Relaxed point defects in Ba7Sr5Mo4N16 (P21)

Each is one defect in a periodic cell, named by the atoms that it adds and removes. Nearby atoms may have rearranged, and its site needn't be the most stable one. Unless it was free, the lattice is the bulk crystal's, which may come from another functional.

C in place of one N atom (Ba14CMo8N31Sr10, charge +1), loosely relaxed in r2SCAN:
64
Lattice="10.0159 0 0.0034 0 10.6126 0 -0.0253 0 12.0148" pbc="T T T"
N 1.773 1.232 0.193
N 6.76 9.913 0.245
N 9.324 2.934 0.328
N 4.279 8.226 0.436
Sr 7.182 1.603 1.137
Ba 5.715 5.897 1.171
Mo 0.437 1.857 1.344
Sr 2.139 9.524 1.287
Ba 0.481 5.34 1.41
Mo 5.469 9.268 1.428
Sr 8.7 8.609 1.658
Ba 3.698 2.592 1.765
N 9.476 0.447 2.078
N 4.473 10.597 2.266
N 1.184 2.901 2.7
N 6.322 8.178 2.695
C 6.329 3.73 2.777
N 1.197 8.226 3.287
N 6.314 2.611 3.364
N 9.523 5.74 3.948
Ba 8.851 3.162 4.328
Ba 3.749 7.924 4.277
Mo 0.453 7.181 4.635
Ba 0.538 10.609 4.574
Ba 5.637 0.348 4.689
Sr 7.214 6.924 4.744
Mo 5.492 3.871 4.807
Sr 2.022 4.21 4.778
N 4.097 2.96 5.527
N 9.303 8.257 5.629
N 1.809 6.554 5.763
N 6.605 4.702 5.95
N 3.246 9.92 6.213
N 8.248 1.202 6.308
N 5.688 8.17 6.425
N 0.641 2.995 6.458
Sr 2.771 1.617 7.28
Sr 7.82 9.498 7.304
Mo 4.511 9.233 7.412
Mo 9.539 1.894 7.473
Ba 9.418 5.367 7.509
Ba 4.321 5.767 7.503
Ba 1.199 8.549 7.785
Ba 6.22 2.545 7.914
N 0.557 0.559 8.241
N 5.514 10.571 8.23
N 3.686 8.181 8.706
N 8.743 2.959 8.777
N 3.564 2.951 9.3
N 8.737 8.214 9.343
N 5.408 5.348 9.972
N 0.447 5.764 9.973
Ba 6.187 8.011 10.232
Sr 1.204 3.27 10.364
Ba 9.431 0.046 10.636
Ba 4.243 0.464 10.633
Mo 4.409 3.925 10.644
Mo 9.491 7.184 10.695
Sr 7.774 4.231 10.783
Sr 2.782 6.894 10.811
N 5.591 2.759 11.499
N 0.623 8.278 11.672
N 3.117 4.55 11.842
N 8.165 6.567 11.874

C in place of one N atom (Ba14CMo8N31Sr10, charge +3), loosely relaxed in r2SCAN:
64
Lattice="10.0159 0 0.0034 0 10.6126 0 -0.0253 0 12.0148" pbc="T T T"
N 1.74 1.222 0.078
N 6.755 9.899 0.269
N 9.329 3.013 0.413
N 4.284 8.186 0.423
Sr 7.221 1.557 1.168
Ba 5.764 5.881 1.156
Mo 0.491 1.871 1.307
Ba 0.658 5.404 1.28
Sr 2.099 9.52 1.25
Mo 5.455 9.233 1.431
Sr 8.697 8.551 1.646
Ba 3.795 2.529 1.734
N 9.518 0.481 2.041
N 4.464 10.571 2.272
N 1.341 2.867 2.677
N 6.269 8.138 2.705
N 1.194 8.279 3.25
N 6.316 3 3.372
C 5.606 4.035 3.56
N 9.301 5.937 3.579
Ba 9.026 3.355 3.983
Ba 3.684 7.931 4.271
Mo 0.384 7.137 4.46
Ba 0.568 10.608 4.534
Ba 5.623 0.212 4.665
Sr 7.167 6.88 4.736
Sr 2.375 4.037 4.818
Mo 6.172 3.409 5.518
N 1.751 6.36 5.522
N 9.288 8.189 5.535
N 7.678 1.875 6.087
N 4.51 2.996 6.087
N 3.244 9.983 6.246
N 0.607 2.946 6.264
N 6.846 4.853 6.306
N 5.646 8.194 6.345
Mo 9.301 2.003 7.199
Sr 7.843 9.463 7.24
Sr 2.659 1.607 7.335
Ba 9.48 5.376 7.447
Mo 4.51 9.202 7.421
N -0.001 0.368 7.636
Ba 4.478 5.68 7.577
Ba 1.191 8.451 7.633
N 5.582 10.393 8.37
Ba 6.201 2.274 8.515
N 3.655 8.103 8.637
N 8.897 2.888 8.769
N 8.755 8.212 9.255
N 3.521 2.92 9.387
N 0.447 5.763 9.967
N 5.379 5.35 10.055
Ba 6.206 8.037 10.229
Sr 1.179 3.332 10.381
Ba 9.445 0.066 10.46
Mo 9.502 7.212 10.639
Mo 4.391 3.921 10.716
Ba 4.157 0.387 10.754
Sr 7.838 4.299 10.764
Sr 2.802 6.898 10.764
N 5.621 2.774 11.564
N 0.632 8.318 11.597
N 8.17 6.611 11.814
N 3.132 4.564 11.912

C in place of one N atom (Ba14CMo8N31Sr10, charge +2, atomic moments summing to 0.5 μB), loosely relaxed in r2SCAN:
64
Lattice="10.0159 0 0.0034 0 10.6126 0 -0.0253 0 12.0148" pbc="T T T"
N 1.638 1.163 0.247
N 6.884 9.767 0.191
N 9.231 2.923 0.387
N 4.361 8.04 0.352
Sr 7.059 1.533 1.303
Mo 5.552 9.108 1.328
Sr 2.253 9.52 1.269
Mo 0.355 1.857 1.415
Ba 0.683 5.292 1.42
Ba 5.45 5.645 1.482
Ba 3.698 2.515 1.803
Sr 8.74 8.75 2.024
N 4.579 10.511 2.088
N 9.341 0.566 2.288
N 6.34 8.027 2.612
N 1.194 2.945 2.67
N 1.232 8.237 3.228
N 6.186 2.853 3.322
N 9.466 5.795 3.798
N 4.39 5.252 3.865
Ba 3.754 7.896 4.243
Ba 8.718 3.159 4.251
Ba 0.585 0.036 4.644
Ba 5.559 0.436 4.609
Mo 5.4 3.89 4.645
Mo 0.428 7.18 4.55
Sr 7.165 6.836 4.71
Sr 2.09 4.201 4.785
N 9.259 8.298 5.457
N 4.238 2.802 5.615
N 6.708 4.558 5.814
N 1.706 6.53 5.752
N 8.165 1.21 6.253
N 3.286 9.944 6.261
N 5.712 8.145 6.362
N 0.618 2.939 6.477
Sr 7.856 9.475 7.178
Sr 2.724 1.603 7.28
Ba 4.435 5.721 7.345
Mo 9.467 1.831 7.434
Ba 9.302 5.272 7.389
Mo 4.573 9.194 7.394
Ba 1.266 8.508 7.718
Ba 6.143 2.477 7.802
N 0.382 0.408 8.155
N 5.621 10.426 8.33
N 3.76 8.044 8.613
N 8.675 2.774 8.846
N 8.708 7.845 9.071
N 3.568 2.774 9.385
N 5.387 5.264 9.922
Ba 6.162 7.952 10.134
N 0.215 5.502 10.194
Sr 1.221 3.112 10.423
Mo 9.5 7.102 10.483
Ba 9.097 0.286 10.587
Ba 4.243 0.381 10.639
Mo 4.428 3.829 10.652
Sr 7.756 4.109 10.733
Sr 3.003 6.744 10.659
C 1.042 8.47 11.045
N 5.627 2.744 11.574
N 3.132 4.484 11.835
N 0.217 8.375 12.008

C in place of one N atom (Ba14CMo8N31Sr10, atomic moments summing to 0.5 μB), relaxed in r2SCAN:
64
Lattice="10.0159 0 0.0034 0 10.6126 0 -0.0253 0 12.0148" pbc="T T T"
N 1.783 1.24 0.175
N 6.812 9.88 0.203
N 9.324 2.946 0.366
N 4.35 8.118 0.421
Sr 7.175 1.57 1.248
Mo 0.466 1.86 1.345
Sr 2.213 9.569 1.309
Ba 0.593 5.327 1.386
Ba 5.652 5.763 1.375
Mo 5.53 9.208 1.382
Sr 8.743 8.588 1.681
Ba 3.783 2.607 1.771
N 9.5 0.456 2.095
N 4.535 10.571 2.174
N 1.246 2.9 2.68
N 6.378 8.151 2.657
N 1.202 8.234 3.25
N 6.284 2.819 3.332
N 4.469 5.242 3.798
N 9.438 5.809 3.796
Ba 3.752 7.872 4.213
Ba 8.783 3.192 4.262
Ba 0.527 0.008 4.579
Ba 5.594 0.442 4.621
Mo 5.466 3.897 4.613
Mo 0.421 7.167 4.564
Sr 2.165 4.181 4.739
Sr 7.174 6.878 4.732
N 4.295 2.819 5.594
N 9.287 8.253 5.565
N 1.733 6.494 5.721
N 6.75 4.576 5.788
N 3.242 9.884 6.213
N 8.249 1.185 6.263
N 0.702 2.93 6.425
N 5.696 8.126 6.405
Sr 2.813 1.572 7.269
Sr 7.826 9.486 7.256
Mo 9.563 1.848 7.426
Ba 9.466 5.293 7.434
Ba 4.409 5.743 7.38
Mo 4.524 9.2 7.387
Ba 1.208 8.483 7.738
Ba 6.238 2.566 7.788
N 0.532 0.477 8.187
N 5.523 10.539 8.214
N 8.783 2.901 8.748
N 3.712 8.113 8.665
N 3.622 2.839 9.347
N 8.747 8.178 9.298
N 5.489 5.248 9.831
N 0.494 5.706 9.905
Ba 6.184 7.92 10.229
Sr 1.252 3.241 10.355
Ba 9.361 0.057 10.624
Ba 4.327 0.453 10.635
Mo 4.484 3.89 10.619
Mo 9.474 7.101 10.631
Sr 7.82 4.176 10.748
Sr 2.823 6.839 10.751
N 5.666 2.791 11.568
C 0.632 8.279 11.639
N 3.207 4.558 11.804
N 8.217 6.492 11.872

C in place of one N atom (Ba28CMo16N63Sr20, charge -1), relaxed in r2SCAN:
128
Lattice="10.0159 -10.6126 0.0034 -10.0159 -10.6126 -0.0034 -9.9906 0 -12.0182" pbc="T T T"
N -18.228 -9.384 -11.861
N -8.205 -9.381 -11.861
N -13.217 -11.341 -11.812
N -3.192 -11.325 -11.828
N -10.668 -7.654 -11.658
N -10.673 -18.262 -11.642
N -15.681 -13.114 -11.593
N -5.67 -13.082 -11.596
Sr -17.84 -11.705 -10.769
Sr -7.83 -11.7 -10.764
Sr -12.823 -9.033 -10.778
Sr -2.804 -9.032 -10.778
Mo -9.517 -19.367 -10.673
Mo -9.516 -8.755 -10.683
Ba -9.388 -15.887 -10.608
Ba -4.347 -15.461 -10.618
Mo -14.5 -12.018 -10.634
Mo -4.478 -11.993 -10.642
Ba -9.424 -5.274 -10.631
Ba -4.341 -4.845 -10.638
Sr -11.269 -12.681 -10.359
Sr -1.254 -12.666 -10.359
Ba -6.186 -18.605 -10.213
Ba -6.205 -8.007 -10.245
N -10.493 -10.175 -9.963
N -0.483 -10.172 -9.948
N -15.515 -10.681 -9.833
N -5.483 -10.639 -9.845
N -13.643 -13.078 -9.367
N -3.614 -13.022 -9.365
N -8.744 -18.344 -9.325
N -8.739 -7.726 -9.338
N -8.825 -12.977 -8.762
N -8.801 -2.371 -8.763
N -13.7 -7.825 -8.697
N -3.698 -7.786 -8.682
C -5.469 -15.945 -8.156
N -10.599 -15.402 -8.223
N -5.514 -5.359 -8.209
N -10.57 -4.799 -8.23
Ba -6.265 -13.292 -7.819
Ba -6.254 -2.717 -7.802
Ba -11.227 -7.418 -7.746
Ba -1.195 -7.408 -7.745
Ba -9.483 -10.601 -7.454
Mo -4.478 -17.348 -7.36
Mo 0.431 -14.05 -7.444
Mo -9.597 -14.047 -7.443
Ba 0.557 -10.601 -7.449
Ba -4.399 -10.171 -7.401
Ba -14.422 -10.139 -7.386
Mo -4.52 -6.711 -7.399
Sr -7.791 -17.042 -7.257
Sr -2.868 -14.372 -7.287
Sr -7.833 -6.425 -7.277
Sr -2.84 -3.726 -7.28
N -5.701 -18.43 -6.392
N -10.749 -12.96 -6.446
N -0.711 -12.965 -6.44
N -5.696 -7.789 -6.427
N -8.298 -14.714 -6.273
N -8.27 -4.112 -6.291
N -3.17 -16.659 -6.155
N -3.238 -6.035 -6.219
N 3.24 -11.358 -5.788
N -6.765 -11.322 -5.785
N -11.735 -9.435 -5.727
N -1.738 -9.417 -5.74
N -4.3 -13.064 -5.603
N -9.282 -7.666 -5.578
N 0.722 -7.668 -5.568
N -4.315 -2.499 -5.595
Sr -2.173 -11.735 -4.75
Ba -5.578 -15.467 -4.683
Sr -12.201 -11.737 -4.746
Sr -7.17 -9.025 -4.742
Sr 2.851 -9.037 -4.737
Ba -0.592 -15.92 -4.593
Mo -5.475 -12.001 -4.616
Mo 4.529 -12.031 -4.617
Mo -10.427 -8.752 -4.573
Mo -0.427 -8.751 -4.574
Ba -0.529 -5.3 -4.572
Ba -5.606 -4.866 -4.635
Ba -8.789 -12.72 -4.28
Ba 1.215 -12.738 -4.271
Ba -3.746 -18.637 -4.215
Ba -3.751 -8.031 -4.215
N -4.477 -10.656 -3.798
N 5.525 -10.682 -3.808
N -9.425 -10.106 -3.796
N 0.562 -10.119 -3.803
N -6.29 -13.086 -3.338
N 3.715 -13.112 -3.332
N -1.206 -7.686 -3.256
N -1.188 -18.309 -3.245
N -1.257 -13.034 -2.686
N -6.377 -7.762 -2.667
N -1.253 -2.419 -2.691
N 3.642 -7.772 -2.647
N -4.504 -15.976 -2.194
N -4.5 -5.37 -2.216
N 0.496 -15.481 -2.07
N 0.51 -4.867 -2.078
Ba -3.791 -13.327 -1.783
Ba -3.789 -2.723 -1.774
Sr 1.274 -17.975 -1.66
Sr 1.276 -7.367 -1.662
Ba -10.587 -10.575 -1.395
Ba -0.584 -10.586 -1.394
Ba -5.656 -10.145 -1.375
Ba 4.376 -10.148 -1.379
Mo -5.512 -6.707 -1.402
Mo 4.503 -6.706 -1.389
Mo -0.466 -3.448 -1.351
Sr -2.167 -17.013 -1.256
Sr -7.18 -14.346 -1.256
Mo -0.478 -14.065 -1.343
Sr -2.172 -6.398 -1.254
Sr 2.824 -14.341 -1.235
N 0.677 -12.962 -0.369
N -4.328 -7.803 -0.449
N 5.69 -7.794 -0.428
N 0.691 -2.348 -0.38
N 3.22 -16.643 -0.225
N -1.788 -14.69 -0.164
N 3.221 -6.026 -0.209
N -1.769 -4.075 -0.168

P in place of one Mo atom (Ba14Mo7N32PSr10, charge -1), loosely relaxed in r2SCAN:
64
Lattice="10.0159 0 0.0034 0 10.6126 0 -0.0253 0 12.0148" pbc="T T T"
N 1.734 1.22 0.174
N 6.795 9.875 0.2
N 9.284 2.966 0.389
N 4.328 8.099 0.435
Sr 7.094 1.636 1.151
Sr 2.18 9.503 1.233
Ba 5.603 5.698 1.255
Mo 0.421 1.856 1.353
Ba 0.521 5.333 1.396
Mo 5.507 9.203 1.383
Sr 8.723 8.571 1.647
Ba 3.751 2.635 1.714
N 9.452 0.455 2.098
N 4.49 10.558 2.161
N 1.213 2.898 2.68
N 6.369 8.169 2.664
N 6.266 2.801 3.338
N 1.211 8.241 3.267
N 4.429 5.204 3.762
N 9.43 5.813 3.797
Ba 3.751 7.831 4.223
Ba 8.756 3.184 4.274
Ba 0.552 0.016 4.568
Ba 5.549 0.443 4.599
Mo 5.44 3.891 4.608
Mo 0.416 7.172 4.572
Sr 2.156 4.176 4.737
Sr 7.163 6.877 4.723
N 4.281 2.82 5.612
N 9.289 8.258 5.578
N 1.716 6.49 5.734
N 6.725 4.581 5.782
N 3.238 9.904 6.243
N 8.302 1.186 6.281
N 5.703 8.142 6.402
N 0.729 2.958 6.451
Sr 7.824 9.494 7.268
Sr 2.875 1.636 7.39
Mo 4.528 9.198 7.399
Mo 9.599 1.869 7.453
Ba 9.5 5.31 7.468
Ba 4.407 5.667 7.546
Ba 1.222 8.508 7.76
Ba 6.245 2.584 7.858
N 0.589 0.518 8.237
N 5.526 10.545 8.221
N 8.791 2.937 8.742
N 3.713 8.094 8.659
N 8.75 8.188 9.322
N 3.764 3.007 9.406
N 0.544 5.77 9.922
N 5.337 5.215 10.036
Ba 6.198 7.858 10.239
Sr 1.409 3.299 10.396
Ba 9.445 0.055 10.616
Ba 4.371 0.583 10.639
P 4.492 3.901 10.648
Sr 7.739 4.2 10.737
Mo 9.547 7.161 10.66
Sr 2.896 6.753 10.764
N 5.581 2.904 11.494
N 0.656 8.269 11.645
N 3.32 4.452 11.721
N 8.239 6.515 11.835

P in place of one Mo atom (Ba14Mo7N32PSr10, charge +1), loosely relaxed in r2SCAN:
64
Lattice="10.0159 0 0.0034 0 10.6126 0 -0.0253 0 12.0148" pbc="T T T"
N 1.794 1.243 0.154
N 6.663 9.956 0.252
N 9.377 3.036 0.378
N 4.252 8.124 0.463
Sr 7.225 1.629 1.216
Mo 0.499 1.906 1.327
Sr 2.062 9.511 1.306
Ba 5.589 5.787 1.356
Mo 5.416 9.219 1.434
Ba 0.726 5.397 1.456
Sr 8.667 8.666 1.599
Ba 3.81 2.544 1.787
N 9.519 0.494 2.044
N 4.354 10.476 2.311
N 1.283 2.916 2.688
N 6.331 8.144 2.658
N 0.914 8.084 3.228
N 6.326 2.843 3.329
N 4.473 5.248 3.832
Ba 3.629 7.837 4.146
Ba 8.829 3.184 4.325
Ba 0.544 0.036 4.547
N 0.074 5.744 4.533
Ba 5.598 0.44 4.633
Mo 5.512 3.911 4.619
P 0.315 7.404 4.553
Sr 2.204 4.153 4.744
Sr 7.169 6.936 4.738
N 9.3 8.277 5.435
N 1.316 6.416 5.487
N 4.372 2.818 5.613
N 6.821 4.608 5.772
N 3.163 9.785 6.159
N 8.307 1.191 6.257
N 5.675 8.099 6.343
N 0.763 2.924 6.453
Sr 7.824 9.471 7.202
Sr 2.87 1.541 7.274
Mo 4.478 9.148 7.327
Mo 9.621 1.846 7.439
Ba 9.41 5.326 7.355
Ba 4.53 5.68 7.448
Ba 1.156 8.487 7.71
Ba 6.288 2.529 7.809
N 5.433 10.535 8.131
N 0.597 0.467 8.187
N 3.676 8.042 8.591
N 8.833 2.875 8.775
N 3.648 2.914 9.33
N 8.72 8.234 9.315
N 5.504 5.297 9.875
N 0.457 5.784 9.94
Sr 1.254 3.308 10.337
Ba 6.198 7.958 10.265
Ba 9.463 0.079 10.584
Ba 4.307 0.503 10.63
Mo 4.482 3.936 10.64
Sr 2.786 6.904 10.743
Mo 9.504 7.201 10.67
Sr 7.857 4.266 10.755
N 5.657 2.837 11.59
N 0.656 8.306 11.611
N 3.179 4.602 11.821
N 8.206 6.593 11.878

P in place of one Mo atom (Ba14Mo7N32PSr10, charge +3), loosely relaxed in r2SCAN:
64
Lattice="10.0159 0 0.0034 0 10.6126 0 -0.0253 0 12.0148" pbc="T T T"
N 1.807 1.211 0.222
N 6.654 9.932 0.256
N 9.356 2.886 0.385
N 4.225 8.11 0.473
Sr 7.203 1.592 1.244
Ba 0.713 5.217 1.154
Sr 2.089 9.513 1.245
Mo 0.502 1.835 1.391
Ba 5.594 5.77 1.354
Mo 5.39 9.211 1.436
Sr 8.584 8.613 1.526
Ba 3.817 2.535 1.794
N 9.598 0.385 2.15
N 4.335 10.468 2.318
N 1.246 2.94 2.716
N 6.299 8.15 2.671
N 9.978 6.985 3.275
N 0.872 8.018 3.317
N 6.341 2.816 3.352
N 4.561 5.276 3.871
Ba 3.703 7.827 4.199
Ba 8.827 3.101 4.36
Ba 5.59 0.443 4.645
Mo 5.584 3.92 4.639
Ba 0.625 0.101 4.688
Sr 7.127 6.964 4.726
Sr 2.297 4.112 4.771
P 0.385 7.314 4.899
N 1.43 6.376 5.571
N 9.316 8.178 5.633
N 4.428 2.87 5.664
N 6.962 4.611 5.726
N 3.11 9.789 6.176
N 8.395 1.116 6.296
N 5.628 8.115 6.312
N 0.78 2.914 6.45
Sr 2.923 1.562 7.308
Mo 4.45 9.158 7.328
Sr 7.766 9.456 7.27
Ba 4.505 5.692 7.444
Mo 9.663 1.848 7.488
Ba 9.455 5.313 7.537
Ba 6.312 2.539 7.812
Ba 1.168 8.578 7.886
N 5.425 10.549 8.09
N 0.685 0.565 8.332
N 3.692 8.066 8.625
N 8.84 2.909 8.769
N 3.674 2.864 9.346
N 8.704 8.17 9.322
N 5.49 5.26 9.874
N 0.421 5.688 10.06
Sr 1.268 3.16 10.308
Ba 6.16 7.91 10.274
Ba 9.398 0.065 10.638
Ba 4.347 0.458 10.621
Mo 4.483 3.902 10.652
Mo 9.464 7.158 10.696
Sr 7.827 4.207 10.788
Sr 2.784 6.871 10.753
N 5.655 2.811 11.613
N 0.599 8.274 11.652
N 3.166 4.559 11.823
N 8.135 6.569 11.86

P in place of one Mo atom (Ba14Mo7N32PSr10, atomic moments summing to 0.7 μB), loosely relaxed in r2SCAN:
64
Lattice="10.0159 0 0.0034 0 10.6126 0 -0.0253 0 12.0148" pbc="T T T"
N 1.791 1.222 0.189
N 6.721 9.919 0.255
N 9.35 2.979 0.373
N 4.295 8.109 0.467
Sr 7.205 1.601 1.238
Mo 0.485 1.886 1.351
Ba 5.606 5.765 1.381
Mo 5.457 9.21 1.436
Sr 2.088 9.474 1.361
Ba 0.624 5.429 1.509
Sr 8.712 8.6 1.669
Ba 3.79 2.571 1.789
N 9.516 0.466 2.078
N 4.407 10.501 2.277
N 1.263 2.936 2.682
N 6.353 8.138 2.667
N 6.29 2.824 3.343
N 1.016 8.09 3.317
N 4.433 5.227 3.799
N 9.675 5.828 4.109
Ba 3.655 7.846 4.196
Ba 8.796 3.198 4.291
Ba 5.576 0.434 4.634
Mo 5.464 3.904 4.619
P 0.38 7.24 4.598
Ba 0.517 10.537 4.578
Sr 2.142 4.228 4.741
Sr 7.252 6.904 4.729
N 9.37 8.19 5.512
N 4.309 2.826 5.61
N 1.538 6.577 5.617
N 6.747 4.602 5.792
N 3.253 9.856 6.227
N 8.281 1.198 6.271
N 0.717 2.97 6.448
N 5.715 8.107 6.393
Sr 7.885 9.443 7.199
Sr 2.827 1.576 7.271
Mo 9.591 1.87 7.44
Ba 9.444 5.364 7.363
Ba 4.496 5.726 7.434
Mo 4.552 9.179 7.393
Ba 1.216 8.498 7.735
Ba 6.271 2.537 7.812
N 0.577 0.495 8.186
N 5.548 10.519 8.218
N 3.725 8.084 8.654
N 8.798 2.905 8.767
N 3.638 2.866 9.35
N 8.748 8.233 9.341
N 5.514 5.266 9.852
N 0.489 5.78 9.921
Ba 6.223 7.943 10.261
Sr 1.257 3.293 10.36
Ba 9.462 0.069 10.592
Ba 4.327 0.473 10.641
Mo 4.491 3.912 10.63
Mo 9.53 7.184 10.673
Sr 7.847 4.236 10.758
Sr 2.809 6.894 10.769
N 5.662 2.817 11.593
N 0.672 8.28 11.643
N 3.2 4.588 11.804
N 8.225 6.561 11.866

P in place of one Mo atom (Ba14Mo7N32PSr10, charge +2, atomic moments summing to 0.7 μB), loosely relaxed in r2SCAN:
64
Lattice="10.0159 0 0.0034 0 10.6126 0 -0.0253 0 12.0148" pbc="T T T"
N 1.796 1.241 0.159
N 6.665 9.967 0.249
N 9.389 3.029 0.381
N 4.25 8.133 0.454
Sr 7.228 1.637 1.215
Mo 0.506 1.9 1.333
Ba 0.766 5.356 1.338
Sr 2.069 9.52 1.27
Ba 5.586 5.791 1.351
Mo 5.413 9.23 1.425
Sr 8.651 8.668 1.581
Ba 3.823 2.534 1.771
N 9.524 0.494 2.055
N 4.347 10.475 2.314
N 1.288 2.912 2.703
N 6.323 8.155 2.654
N 0.91 8.104 3.205
N 6.332 2.854 3.329
N 4.511 5.28 3.885
Ba 3.666 7.88 4.113
Ba 8.832 3.144 4.328
Ba 0.577 0.079 4.545
N 0.187 5.769 4.548
P 0.292 7.475 4.512
Ba 5.6 0.447 4.627
Mo 5.546 3.917 4.634
Sr 7.104 6.945 4.732
Sr 2.264 4.055 4.751
N 1.273 6.356 5.369
N 9.285 8.243 5.449
N 4.402 2.827 5.628
N 6.885 4.605 5.766
N 3.128 9.783 6.144
N 8.347 1.157 6.271
N 5.643 8.102 6.326
N 0.768 2.933 6.464
Sr 7.776 9.461 7.213
Sr 2.896 1.541 7.299
Mo 4.445 9.144 7.312
Mo 9.637 1.847 7.458
Ba 9.37 5.286 7.47
Ba 4.552 5.673 7.459
Ba 1.129 8.559 7.746
Ba 6.287 2.518 7.82
N 5.406 10.531 8.109
N 0.639 0.516 8.256
N 3.642 8.035 8.57
N 8.823 2.899 8.761
N 3.663 2.918 9.331
N 8.705 8.211 9.297
N 5.501 5.306 9.887
N 0.419 5.747 9.982
Sr 1.259 3.257 10.322
Ba 6.177 7.962 10.263
Ba 9.43 0.08 10.609
Ba 4.313 0.503 10.628
Mo 4.481 3.942 10.646
Sr 2.778 6.905 10.731
Mo 9.48 7.197 10.673
Sr 7.848 4.259 10.782
N 5.655 2.845 11.598
N 0.636 8.307 11.602
N 3.164 4.602 11.822
N 8.179 6.607 11.878

Ru in place of one Mo atom (Ba14Mo7N32RuSr10, charge -4), loosely relaxed in r2SCAN:
64
Lattice="10.0159 0 0.0034 0 10.6126 0 -0.0253 0 12.0148" pbc="T T T"
N 1.752 1.242 0.106
N 6.799 9.881 0.144
N 9.301 2.98 0.297
N 4.336 8.123 0.367
Sr 7.142 1.567 1.211
Sr 2.186 9.521 1.221
Mo 0.428 1.88 1.283
Mo 5.495 9.233 1.333
Ba 5.62 5.829 1.375
Ba 0.456 5.384 1.504
Sr 8.755 8.61 1.658
Ba 3.719 2.651 1.79
N 4.529 0.039 2.033
N 9.422 0.501 2.008
N 1.187 2.89 2.632
N 6.304 8.231 2.668
N 1.087 8.331 3.005
N 6.23 2.704 3.307
N 4.373 5.13 3.656
N 9.614 5.575 4.035
Ba 8.737 3.149 4.263
Ru 0.097 7.345 4.275
Ba 5.499 0.314 4.547
Mo 5.402 3.836 4.536
Ba 3.351 7.638 4.492
Ba 0.411 10.605 4.496
Sr 7.174 6.923 4.731
Sr 2.076 4.339 4.815
N 4.284 2.752 5.559
N 9.26 8.352 5.619
N 6.687 4.555 5.667
N 3.225 9.892 6.249
N 8.212 1.209 6.331
N 0.701 2.848 6.362
N 5.729 8.18 6.479
N 2.233 6.112 6.554
Sr 2.802 1.602 7.239
Ba 9.835 5.383 7.315
Sr 7.858 9.508 7.258
Mo 9.565 1.869 7.444
Ba 4.544 5.766 7.434
Mo 4.55 9.275 7.427
Ba 6.273 2.627 7.726
Ba 1.271 8.419 7.651
N 5.53 0.06 8.175
N 0.546 0.521 8.241
N 8.821 2.978 8.75
N 3.771 8.343 8.827
N 3.642 2.869 9.33
N 8.767 8.202 9.319
N 5.477 5.299 9.993
N 0.475 5.731 10.012
Ba 6.243 7.928 10.224
Sr 1.238 3.265 10.344
Ba 9.433 0.011 10.601
Ba 4.311 0.436 10.59
Mo 4.468 3.894 10.656
Sr 7.827 4.266 10.723
Sr 2.801 6.859 10.728
Mo 9.535 7.174 10.672
N 5.642 2.788 11.597
N 0.695 8.29 11.594
N 3.149 4.541 11.799
N 8.198 6.58 11.845

Ru in place of one Mo atom (Ba14Mo7N32RuSr10, charge -2), loosely relaxed in r2SCAN:
64
Lattice="10.0159 0 0.0034 0 10.6126 0 -0.0253 0 12.0148" pbc="T T T"
N 1.864 1.203 0.052
N 9.405 2.939 0.28
N 6.769 9.896 0.27
N 4.33 8.098 0.447
Sr 7.338 1.59 1.224
Ru 0.553 1.83 1.347
Sr 2.109 9.551 1.261
Ba 0.503 5.206 1.39
Ba 5.622 5.725 1.424
Mo 5.49 9.19 1.434
Sr 8.73 8.544 1.651
Ba 3.72 2.5 1.752
N 9.644 0.325 1.984
N 4.433 10.469 2.286
N 6.361 8.101 2.669
N 1.257 2.861 2.777
N 6.276 2.846 3.318
N 1.197 8.247 3.299
N 9.428 5.812 3.819
N 4.532 5.303 3.891
Ba 8.798 3.184 4.245
Ba 3.737 7.923 4.237
Ba 0.489 0.039 4.464
Ba 5.595 0.475 4.62
Mo 5.496 3.908 4.644
Mo 0.419 7.164 4.593
Sr 2.182 4.17 4.721
Sr 7.168 6.868 4.751
N 4.324 2.84 5.637
N 9.288 8.23 5.622
N 1.742 6.491 5.747
N 6.804 4.553 5.818
N 8.237 1.193 6.289
N 3.25 9.881 6.273
N 0.691 2.947 6.414
N 5.706 8.122 6.438
Sr 2.809 1.584 7.271
Sr 7.834 9.493 7.283
Mo 9.567 1.865 7.431
Ba 9.469 5.299 7.446
Ba 4.405 5.737 7.404
Mo 4.535 9.193 7.431
Ba 1.207 8.506 7.749
Ba 6.252 2.563 7.834
N 0.561 0.513 8.193
N 5.533 10.53 8.258
N 8.79 2.939 8.739
N 3.706 8.096 8.693
N 3.647 2.873 9.329
N 8.746 8.224 9.334
N 5.497 5.266 9.841
N 0.488 5.762 9.909
Ba 6.214 7.924 10.277
Sr 1.268 3.214 10.387
Ba 9.507 0.076 10.65
Mo 4.499 3.904 10.629
Ba 4.274 0.481 10.675
Mo 9.524 7.168 10.66
Sr 7.862 4.189 10.802
Sr 2.803 6.871 10.8
N 5.675 2.809 11.595
N 0.669 8.236 11.65
N 3.193 4.566 11.793
N 8.194 6.549 11.819
